Relaxed structures from a DFT study of Y on Al's site next to interstitial H in Al2O3 (R-3c)

They can include metastable forms, forms that only their symmetry keeps from distorting, and reference structures, such as a clean host or a free molecule. Many lattices were held, and may come from another functional. Learned potentials proposed many of the starting structures, and made any amorphous part.

A supercell with the defect (31 Al, 1 H, 48 O and 1 Y atoms, charge -1), relaxed in r2SCAN:
81
Lattice="4.7596 8.2438 0 9.5191 0 0 4.7596 -2.7479 -8.6642" pbc="T T T"
Al 9.518 -0.006 -8.413
Al 14.273 0.004 -8.412
Al 11.899 4.122 -8.444
Al 16.664 4.125 -8.413
O 5.696 -1.351 -7.577
O 10.437 -1.371 -7.561
O 7.864 -0.1 -7.585
O 12.632 -0.11 -7.56
O 10.22 1.489 -7.577
O 15.018 1.485 -7.586
O 8.053 2.739 -7.586
O 12.826 2.753 -7.589
O 10.249 4.004 -7.589
O 15.019 3.986 -7.577
O 12.621 5.612 -7.589
O 17.386 5.605 -7.56
Al 11.892 1.379 -6.772
Al 9.526 5.5 -6.772
Al 14.278 5.489 -6.772
Al 7.139 1.374 -6.736
Al 7.132 -1.376 -6.275
Al 9.525 2.743 -6.275
Al 14.28 2.755 -6.275
Al 11.9 -1.374 -6.051
O 4.19 -1.48 -5.48
O 8.771 -1.491 -5.465
O 11.085 0.245 -5.482
O 13.363 1.393 -5.465
O 8.804 4.218 -5.466
O 15.665 5.356 -5.481
O 6.427 0.117 -5.417
O 8.584 1.386 -5.417
O 6.408 2.618 -5.417
O 11.171 2.674 -5.427
O 13.518 4.215 -5.427
O 11.011 5.476 -5.427
Al 4.786 0.043 -4.586
Al 9.468 0.002 -4.587
Al 7.164 4.077 -4.586
Al 11.9 4.122 -4.575
H 11.901 -1.37 -4.455
Al 7.139 1.374 -4.09
Al 11.896 1.444 -4.146
Al 9.582 5.463 -4.146
Al 14.22 5.459 -4.146
O 3.468 0.288 -3.281
O 12.643 2.897 -3.263
O 10.464 4.09 -3.264
O 8.035 5.096 -3.282
O 12.589 5.381 -3.263
O 14.674 6.983 -3.283
O 7.982 0.035 -3.226
O 10.258 1.239 -3.238
O 5.556 1.314 -3.226
O 7.877 2.775 -3.226
O 5.697 4.144 -3.237
O 10.221 6.986 -3.237
Y 7.139 6.869 -2.63
Al 9.529 2.738 -2.403
Al 4.763 2.762 -2.403
Al 11.885 6.866 -2.403
Al 9.441 0.016 -1.901
Al 4.812 0.06 -1.901
Al 7.165 4.046 -1.901
Al 11.899 4.122 -1.939
O 6.429 -0.106 -1.051
O 4.033 1.511 -1.062
O 8.775 1.497 -1.052
O 6.215 2.729 -1.051
O 10.982 2.751 -1.092
O 4.026 4.012 -1.093
O 8.812 3.995 -1.061
O 11.17 5.602 -1.093
O 13.335 6.859 -1.061
O 1.551 -0.063 -0.99
O 6.418 5.496 -0.99
O 8.69 6.933 -0.99
Al 2.366 1.384 -0.234
Al 7.139 1.374 -0.151
Al 4.758 5.48 -0.234
Al 9.534 5.503 -0.234

A supercell with the defect (31 Al, 1 H, 48 O and 1 Y atoms, charge -1), relaxed in HSE06:
81
Lattice="4.7596 8.2438 0 9.5191 0 0 4.7596 -2.7479 -8.6642" pbc="T T T"
Al 9.518 -0.007 -8.412
Al 14.273 0.004 -8.412
Al 11.899 4.122 -8.44
Al 16.665 4.125 -8.412
O 5.697 -1.352 -7.579
O 10.436 -1.371 -7.561
O 7.863 -0.101 -7.585
O 12.632 -0.11 -7.56
O 10.22 1.49 -7.578
O 15.018 1.485 -7.586
O 8.054 2.739 -7.586
O 12.826 2.753 -7.589
O 10.248 4.004 -7.588
O 15.019 3.986 -7.578
O 12.621 5.611 -7.588
O 17.385 5.604 -7.56
Al 11.892 1.378 -6.773
Al 9.525 5.5 -6.773
Al 14.279 5.489 -6.773
Al 7.139 1.374 -6.737
Al 7.132 -1.376 -6.274
Al 9.525 2.743 -6.274
Al 14.281 2.755 -6.274
Al 11.9 -1.374 -6.047
O 4.191 -1.482 -5.482
O 8.77 -1.491 -5.464
O 11.085 0.246 -5.483
O 13.363 1.393 -5.464
O 8.804 4.218 -5.465
O 15.663 5.357 -5.481
O 6.426 0.117 -5.416
O 8.584 1.386 -5.416
O 6.408 2.619 -5.417
O 11.172 2.673 -5.427
O 13.518 4.215 -5.427
O 11.01 5.476 -5.427
Al 4.785 0.042 -4.586
Al 9.469 0.002 -4.587
Al 7.164 4.079 -4.587
Al 11.9 4.122 -4.576
H 11.902 -1.37 -4.45
Al 7.139 1.374 -4.088
Al 11.897 1.443 -4.146
Al 9.581 5.463 -4.146
Al 14.22 5.459 -4.146
O 3.466 0.284 -3.281
O 12.642 2.896 -3.263
O 10.464 4.091 -3.263
O 8.032 5.1 -3.282
O 12.59 5.38 -3.263
O 14.679 6.984 -3.283
O 7.984 0.035 -3.226
O 10.258 1.24 -3.238
O 5.555 1.313 -3.226
O 7.877 2.777 -3.226
O 5.697 4.143 -3.237
O 10.222 6.986 -3.238
Y 7.139 6.869 -2.624
Al 9.53 2.738 -2.405
Al 4.763 2.762 -2.405
Al 11.885 6.866 -2.405
Al 9.44 0.017 -1.9
Al 4.813 0.06 -1.9
Al 7.165 4.045 -1.9
Al 11.899 4.122 -1.938
O 6.429 -0.106 -1.052
O 4.032 1.51 -1.062
O 8.776 1.498 -1.052
O 6.215 2.729 -1.051
O 10.982 2.751 -1.093
O 4.026 4.011 -1.093
O 8.812 3.996 -1.062
O 11.171 5.602 -1.093
O 13.335 6.859 -1.062
O 1.553 -0.065 -0.992
O 6.419 5.498 -0.992
O 8.689 6.932 -0.993
Al 2.366 1.384 -0.236
Al 7.139 1.374 -0.15
Al 4.758 5.479 -0.236
Al 9.535 5.504 -0.235

A supercell with the defect (31 Al, 1 H, 48 O and 1 Y atoms, charge -1), relaxed in PBEsol:
81
Lattice="4.7596 8.2438 0 9.5191 0 0 4.7596 -2.7479 -8.6642" pbc="T T T"
Al 9.518 -0.006 -8.41
Al 14.273 0.004 -8.411
Al 11.899 4.122 -8.444
Al 16.664 4.125 -8.411
O 5.698 -1.351 -7.579
O 10.439 -1.371 -7.56
O 7.863 -0.102 -7.585
O 12.63 -0.112 -7.558
O 10.218 1.49 -7.579
O 15.017 1.486 -7.585
O 8.054 2.74 -7.586
O 12.828 2.753 -7.589
O 10.248 4.002 -7.589
O 15.019 3.984 -7.578
O 12.619 5.613 -7.589
O 17.384 5.607 -7.559
Al 11.891 1.381 -6.775
Al 9.528 5.499 -6.775
Al 14.277 5.487 -6.774
Al 7.139 1.374 -6.738
Al 7.132 -1.375 -6.272
Al 9.524 2.743 -6.272
Al 14.281 2.754 -6.273
Al 11.9 -1.374 -6.061
O 4.192 -1.479 -5.485
O 8.774 -1.494 -5.463
O 11.081 0.245 -5.486
O 13.359 1.391 -5.463
O 8.804 4.223 -5.464
O 15.666 5.354 -5.483
O 6.428 0.117 -5.416
O 8.583 1.387 -5.416
O 6.408 2.617 -5.416
O 11.172 2.673 -5.43
O 13.519 4.215 -5.429
O 11.01 5.476 -5.429
Al 4.783 0.042 -4.585
Al 9.47 0 -4.587
Al 7.165 4.08 -4.586
Al 11.9 4.122 -4.578
H 11.904 -1.368 -4.449
Al 7.138 1.374 -4.092
Al 11.893 1.439 -4.144
Al 9.579 5.468 -4.145
Al 14.226 5.458 -4.144
O 3.462 0.286 -3.27
O 12.641 2.896 -3.264
O 10.464 4.092 -3.265
O 8.035 5.101 -3.272
O 12.591 5.38 -3.264
O 14.679 6.981 -3.273
O 7.987 0.035 -3.227
O 10.257 1.237 -3.238
O 5.554 1.31 -3.227
O 7.874 2.779 -3.227
O 5.7 4.143 -3.237
O 10.22 6.988 -3.238
Y 7.139 6.868 -2.622
Al 9.528 2.739 -2.406
Al 4.762 2.76 -2.406
Al 11.886 6.866 -2.406
Al 9.443 0.016 -1.899
Al 4.811 0.058 -1.898
Al 7.164 4.048 -1.898
Al 11.899 4.122 -1.938
O 6.431 -0.107 -1.053
O 4.034 1.512 -1.06
O 8.775 1.5 -1.053
O 6.213 2.728 -1.052
O 10.981 2.751 -1.093
O 4.027 4.01 -1.093
O 8.812 3.994 -1.06
O 11.171 5.603 -1.094
O 13.334 6.859 -1.06
O 1.551 -0.068 -0.99
O 6.422 5.497 -0.99
O 8.687 6.935 -0.991
Al 2.367 1.383 -0.237
Al 7.139 1.374 -0.157
Al 4.758 5.48 -0.238
Al 9.534 5.503 -0.237

A supercell with the defect (31 Al, 1 H, 48 O and 1 Y atoms, charge -1), relaxed in RPBE:
81
Lattice="4.7596 8.2438 0 9.5191 0 0 4.7596 -2.7479 -8.6642" pbc="T T T"
Al 9.518 -0.007 -8.41
Al 14.273 0.004 -8.411
Al 11.899 4.122 -8.446
Al 16.664 4.125 -8.411
O 5.694 -1.351 -7.579
O 10.435 -1.37 -7.558
O 7.865 -0.098 -7.585
O 12.633 -0.109 -7.557
O 10.221 1.487 -7.579
O 15.019 1.483 -7.586
O 8.05 2.739 -7.586
O 12.824 2.753 -7.59
O 10.25 4.005 -7.589
O 15.021 3.988 -7.578
O 12.621 5.609 -7.589
O 17.385 5.603 -7.557
Al 11.891 1.38 -6.776
Al 9.527 5.499 -6.776
Al 14.277 5.488 -6.775
Al 7.139 1.374 -6.738
Al 7.132 -1.375 -6.273
Al 9.524 2.743 -6.274
Al 14.281 2.754 -6.274
Al 11.9 -1.374 -6.052
O 4.19 -1.475 -5.484
O 8.772 -1.49 -5.464
O 11.079 0.242 -5.484
O 13.364 1.391 -5.464
O 8.802 4.219 -5.465
O 15.67 5.354 -5.482
O 6.426 0.114 -5.416
O 8.587 1.387 -5.415
O 6.405 2.621 -5.416
O 11.169 2.676 -5.43
O 13.517 4.212 -5.43
O 11.014 5.477 -5.43
Al 4.783 0.044 -4.585
Al 9.468 0 -4.586
Al 7.166 4.079 -4.585
Al 11.9 4.122 -4.577
H 11.903 -1.369 -4.452
Al 7.139 1.374 -4.092
Al 11.892 1.441 -4.146
Al 9.582 5.468 -4.146
Al 14.224 5.456 -4.146
O 3.46 0.29 -3.271
O 12.644 2.894 -3.265
O 10.461 4.09 -3.265
O 8.04 5.101 -3.273
O 12.591 5.383 -3.264
O 14.677 6.976 -3.274
O 7.982 0.035 -3.227
O 10.26 1.239 -3.237
O 5.556 1.314 -3.227
O 7.877 2.775 -3.226
O 5.696 4.145 -3.237
O 10.221 6.984 -3.237
Y 7.139 6.869 -2.629
Al 9.529 2.739 -2.406
Al 4.763 2.761 -2.406
Al 11.886 6.866 -2.406
Al 9.442 0.016 -1.898
Al 4.812 0.059 -1.898
Al 7.164 4.047 -1.897
Al 11.899 4.122 -1.938
O 6.429 -0.103 -1.052
O 4.031 1.508 -1.06
O 8.773 1.496 -1.052
O 6.218 2.727 -1.051
O 10.985 2.751 -1.093
O 4.025 4.014 -1.094
O 8.811 3.998 -1.06
O 11.169 5.599 -1.094
O 13.337 6.859 -1.06
O 1.549 -0.065 -0.992
O 6.421 5.494 -0.992
O 8.691 6.935 -0.992
Al 2.367 1.383 -0.238
Al 7.139 1.374 -0.153
Al 4.758 5.48 -0.238
Al 9.533 5.503 -0.238
